Relaxed structures from a DFT study of the aqueous cleavage of the Si-Si bond of SiH(OH)2-SiH3 (a cluster model of silicon) by water; 3 further explicit waters

They can include metastable forms and fragments. Learned potentials proposed many of the starting structures.

The reactants' complex (14 H, 6 O and 2 Si atoms, singlet), relaxed in B3LYP-D4 in a continuum of water:
22
pbc="F F F"
O 0.949 1.378 -1.426
Si 1.196 1.565 0.193
O 1.436 0.113 0.959
Si -0.632 2.682 1.173
O -0.757 -1.233 1.707
O -1.346 0.124 -2.059
O 1.981 -2.029 -0.772
O -0.734 -2.257 -0.843
H 0.094 0.946 -1.703
H 2.473 2.306 0.307
H 0.626 -0.358 1.306
H -0.452 2.84 2.642
H -1.886 1.914 0.941
H -0.801 4.035 0.576
H -0.911 -1.667 0.835
H -1.531 -0.667 1.851
H -2.08 0.518 -1.562
H 0.256 -2.31 -0.888
H 2.45 -2.738 -0.306
H 1.946 -1.281 -0.134
H -1.069 -3.116 -1.144
H -1.209 -0.766 -1.652

The products' complex (14 H, 6 O and 2 Si atoms, singlet), relaxed in B3LYP-D4 in a continuum of water:
22
pbc="F F F"
O -0.114 2.131 1.632
Si 1.139 1.649 0.701
O 1.71 0.17 1.091
Si 1.561 -1.973 -1.793
O 0.571 1.673 -0.863
O -0.201 -1.591 1.814
O -2.007 0.662 -1.285
O -2.141 0.323 1.4
H -0.92 1.556 1.65
H 2.239 2.61 0.862
H 1.054 -0.542 1.332
H 1.58 -2.894 -2.957
H 2.084 -0.649 -2.214
H 2.415 -2.528 -0.715
H -1.113 1.071 -1.235
H 1.154 1.341 -1.565
H 0.169 -1.826 -1.306
H -0.315 -2.319 1.184
H -2.579 1.351 -1.656
H -2.27 0.418 0.421
H -0.999 -1.022 1.695
H -3.019 0.388 1.806

An intermediate (14 H, 6 O and 2 Si atoms, singlet), relaxed in B3LYP-D4 in a continuum of water:
22
pbc="F F F"
O 0.018 1.273 0.629
Si 0.765 1.748 -0.752
O 2.393 1.6 -0.702
Si 1.97 -1.193 1.61
O 0.11 0.788 -1.94
O -2.754 0.943 0.513
O -0.852 -2.402 0.205
O -1.973 -0.701 -1.29
H 0.329 0.392 0.998
H 0.467 3.163 -1
H 2.78 0.785 -0.326
H 3.096 -0.655 0.72
H 2.486 -0.646 2.93
H 2.489 -2.615 1.74
H 0.437 0.842 -2.852
H -1.2 -0.178 -1.663
H -1.829 1.228 0.694
H -3.221 1.74 0.216
H -1.438 -2.707 0.917
H -0.112 -1.913 0.669
H -2.42 -0.053 -0.628
H -1.54 -1.438 -0.688

An intermediate (14 H, 6 O and 2 Si atoms, singlet), relaxed in B3LYP-D4 in a continuum of water:
22
pbc="F F F"
O 0.705 -1.416 -0.391
Si 0.598 -0.312 0.917
O 0.548 1.383 0.523
Si 0.625 -1.001 3.19
O -0.281 1.719 -1.899
O -2.38 0.363 -1.483
O -1.191 -0.386 0.764
O 1.313 -0.118 -2.744
H -0.149 -1.808 -0.633
H 2.148 -0.268 0.945
H 1.431 1.781 0.568
H 1.274 -2.347 3.272
H 1.506 -0.091 3.986
H -0.66 -1.114 3.948
H -1.202 1.245 -1.84
H 0.339 1.051 -2.37
H -3.18 0.871 -1.275
H -2.018 0.042 -0.6
H -1.657 0.039 1.498
H 0.047 1.703 -0.927
H 1.18 -0.694 -1.948
H 1.005 -0.641 -3.5
